Relaxed structures: Fm-3m CaS(100) on P4/nmm LaCuOS(001)

5 cells of CaS(100) on 5 of LaCuOS(001), with [03-1] along [120]; the film is strained by −1.4% and −1.4% in the plane and +0.7% along its normal. The learned potential PET-MAD placed the film on the substrate, for up to three pairs of terminations. DFT then relaxed up to 6 Å on each side of the interface, with the rest of the substrate held and the rest of the film rigid, and the same atoms of each slab alone.

The interface (35 Ca, 30 Cu, 30 La, 30 O and 65 S atoms), relaxed in r2SCAN+rVV10:
190
Lattice="3.9645 7.929 0 -7.929 3.9645 0 0 0 57.6" pbc="T T F"
Cu -3.971 3.955 6.812
Cu -0.006 3.955 6.812
Cu -3.971 7.919 6.812
Cu -0.006 7.919 6.812
Cu 3.958 7.919 6.812
S 0.002 1.972 7.596
S -3.963 5.936 7.596
S 0.002 5.936 7.596
S -3.963 9.901 7.596
S 0.002 9.901 7.596
La -5.944 3.966 9.348
La -1.98 3.966 9.348
La -5.944 7.93 9.348
La -1.98 7.93 9.348
La 1.984 7.93 9.348
O -1.981 1.983 10.606
O -7.927 3.965 10.587
O -3.962 3.965 10.587
O 0.003 3.965 10.587
O -5.945 5.948 10.606
O -1.981 5.948 10.606
O 1.984 5.948 10.606
O -3.962 7.929 10.587
O 0.003 7.929 10.587
O -1.981 9.912 10.606
La -3.963 1.982 11.866
La 0.002 1.982 11.866
La -3.963 5.947 11.866
La 0.002 5.947 11.866
La -3.963 9.911 11.866
S -5.947 3.965 13.46
S -1.982 3.965 13.46
S 1.982 3.965 13.46
S -1.982 7.929 13.46
S 1.982 7.929 13.46
Cu 0 0 14.807
Cu -1.982 1.982 14.807
Cu -3.965 3.965 14.807
Cu 0 3.965 14.807
Cu -5.947 5.947 14.807
Cu -1.982 5.947 14.807
Cu 1.982 5.947 14.807
Cu -3.965 7.929 14.807
Cu 0 7.929 14.807
Cu -1.982 9.911 14.807
S -3.964 1.982 16.155
S 0 1.982 16.155
S -3.965 5.947 16.155
S 0 5.947 16.155
S -3.965 9.911 16.155
La -5.947 3.965 17.773
La -1.982 3.965 17.773
La 1.982 3.965 17.773
La -1.982 7.929 17.773
La 1.982 7.929 17.773
O 0 0 19.039
O -1.982 1.982 19.039
O -3.965 3.965 19.039
O 0 3.965 19.039
O -5.947 5.947 19.039
O -1.982 5.947 19.039
O 1.982 5.947 19.039
O -3.965 7.929 19.039
O 0 7.929 19.039
O -1.982 9.911 19.039
La -3.964 1.982 20.305
La 0 1.982 20.305
La -3.965 5.947 20.305
La 0 5.947 20.305
La -3.965 9.911 20.305
S -5.947 3.965 21.924
S -1.982 3.965 21.924
S 1.982 3.965 21.924
S -1.982 7.929 21.924
S 1.982 7.929 21.924
Cu 0 0 23.271
Cu -1.982 1.982 23.271
Cu -3.965 3.965 23.271
Cu 0 3.965 23.271
Cu -5.947 5.947 23.271
Cu -1.982 5.947 23.271
Cu 1.982 5.947 23.271
Cu -3.965 7.929 23.271
Cu 0 7.929 23.271
Cu -1.982 9.911 23.271
S -3.964 1.982 24.619
S 0 1.982 24.619
S -3.965 5.947 24.619
S 0 5.947 24.619
S -3.965 9.911 24.619
La -5.972 3.984 26.209
La -1.947 3.979 26.232
La -1.998 7.901 26.219
La 2.003 7.9 26.248
La 1.964 3.98 26.291
O -3.963 3.984 27.413
O 0.011 7.901 27.448
O -2.002 9.905 27.42
O -1.946 1.987 27.488
O -5.981 5.949 27.534
O -1.974 5.942 27.525
O -3.975 7.923 27.506
O -3.962 11.889 27.522
O -0.006 3.973 27.588
O 1.984 5.943 27.591
La -3.975 1.988 28.629
La -0.009 1.96 28.818
La -3.983 5.926 28.762
La -0.021 5.974 28.837
La -3.916 9.901 28.803
S -1.856 8.004 30.334
S -5.893 3.769 30.368
S 2.048 8.037 30.541
S -2.224 4.197 30.638
S -5.92 7.823 30.709
Cu -2.554 2.118 31.386
Cu -1.142 9.853 31.434
Cu -5.916 5.681 31.513
Cu 2.131 5.983 31.533
Cu -2.476 6.254 31.572
S 0.095 9.541 33.417
Ca -0.98 1.208 33.637
Ca -3.385 4.334 33.565
Ca -0.275 6.718 33.636
S -3.035 7.111 33.647
S -6.18 4.84 33.686
Ca -5.841 7.611 33.676
Ca -2.719 9.948 33.71
S -0.635 3.965 33.808
S 2.505 6.379 33.757
S -1.066 1.193 36.492
Ca -0.655 3.982 36.526
S -3.442 4.357 36.494
Ca -6.197 4.803 36.513
S -0.261 6.788 36.489
Ca -3.035 7.122 36.501
S -5.789 7.56 36.545
Ca 0.141 9.544 36.501
S -2.631 9.927 36.485
Ca 2.503 6.357 36.556
Ca -1.052 1.208 39.358
S -0.655 3.983 39.358
Ca -3.43 4.379 39.358
S -6.205 4.776 39.358
S 2.516 6.362 39.358
Ca -0.259 6.758 39.358
S -3.034 7.154 39.358
Ca -5.809 7.551 39.358
S 0.138 9.533 39.358
Ca -2.637 9.93 39.358
S -1.052 1.208 42.221
Ca -0.655 3.983 42.221
S -3.43 4.379 42.221
Ca -6.205 4.776 42.221
Ca 2.516 6.362 42.221
S -0.259 6.758 42.221
Ca -3.034 7.154 42.221
S -5.809 7.551 42.221
Ca 0.138 9.533 42.221
S -2.637 9.93 42.221
Ca -1.052 1.208 45.083
S -0.655 3.983 45.083
Ca -3.43 4.379 45.083
S -6.205 4.776 45.083
S 2.516 6.362 45.083
Ca -0.259 6.758 45.083
S -3.034 7.154 45.083
Ca -5.809 7.551 45.083
S 0.138 9.533 45.083
Ca -2.637 9.93 45.083
S -1.05 1.207 47.917
S -3.428 4.378 47.917
S -0.257 6.757 47.917
S -5.807 7.55 47.917
S -2.635 9.929 47.917
Ca -0.652 3.981 47.952
Ca -6.202 4.774 47.952
Ca 2.519 6.36 47.952
Ca -3.031 7.153 47.952
Ca 0.141 9.532 47.952
Ca -1.046 1.205 50.725
Ca -3.425 4.377 50.725
Ca -0.253 6.755 50.725
Ca -5.804 7.548 50.725
Ca -2.632 9.927 50.725
S -0.65 3.981 50.807
S -6.2 4.774 50.807
S 2.522 6.36 50.807
S -3.029 7.153 50.807
S 0.143 9.532 50.807

The strained slab of Fm-3m CaS(100) alone (35 Ca and 35 S atoms), relaxed in r2SCAN+rVV10:
70
Lattice="3.9645 7.929 0 -7.929 3.9645 0 0 0 30.24" pbc="T T F"
S -0.654 3.979 6.532
S -6.205 4.772 6.531
S 2.517 6.357 6.532
S -3.033 7.151 6.531
S 0.138 9.529 6.531
Ca -1.051 1.203 6.626
Ca -3.429 4.375 6.626
Ca -0.258 6.754 6.626
Ca -5.809 7.547 6.626
Ca -2.637 9.925 6.626
S -1.052 1.204 9.417
Ca -0.656 3.979 9.396
S -3.431 4.376 9.417
Ca -6.206 4.772 9.395
Ca 2.516 6.358 9.396
S -0.259 6.755 9.417
Ca -3.035 7.151 9.396
S -5.81 7.548 9.417
Ca 0.137 9.53 9.396
S -2.638 9.926 9.417
Ca -1.054 1.206 12.258
S -0.657 3.981 12.258
Ca -3.433 4.377 12.258
S -6.208 4.774 12.258
S 2.514 6.359 12.258
Ca -0.261 6.756 12.258
S -3.036 7.152 12.258
Ca -5.811 7.549 12.258
S 0.136 9.531 12.258
Ca -2.64 9.927 12.258
S -1.054 1.206 15.12
Ca -0.657 3.981 15.12
S -3.433 4.377 15.12
Ca -6.208 4.774 15.12
Ca 2.514 6.359 15.12
S -0.261 6.756 15.12
Ca -3.036 7.152 15.12
S -5.811 7.549 15.12
Ca 0.136 9.531 15.12
S -2.64 9.927 15.12
Ca -1.054 1.206 17.983
S -0.657 3.981 17.983
Ca -3.433 4.377 17.983
S -6.208 4.774 17.983
S 2.514 6.359 17.983
Ca -0.261 6.756 17.983
S -3.036 7.152 17.983
Ca -5.811 7.549 17.983
S 0.136 9.531 17.983
Ca -2.64 9.927 17.983
S -1.052 1.205 20.817
S -3.431 4.376 20.817
S -0.259 6.755 20.817
S -5.809 7.548 20.817
S -2.638 9.927 20.817
Ca -0.654 3.979 20.852
Ca -6.205 4.772 20.852
Ca 2.517 6.358 20.852
Ca -3.033 7.151 20.852
Ca 0.138 9.529 20.852
Ca -1.048 1.203 23.624
Ca -3.427 4.374 23.624
Ca -0.256 6.753 23.624
Ca -5.806 7.546 23.624
Ca -2.634 9.925 23.624
S -0.652 3.979 23.707
S -6.202 4.772 23.707
S 2.519 6.358 23.707
S -3.031 7.151 23.707
S 0.141 9.53 23.707
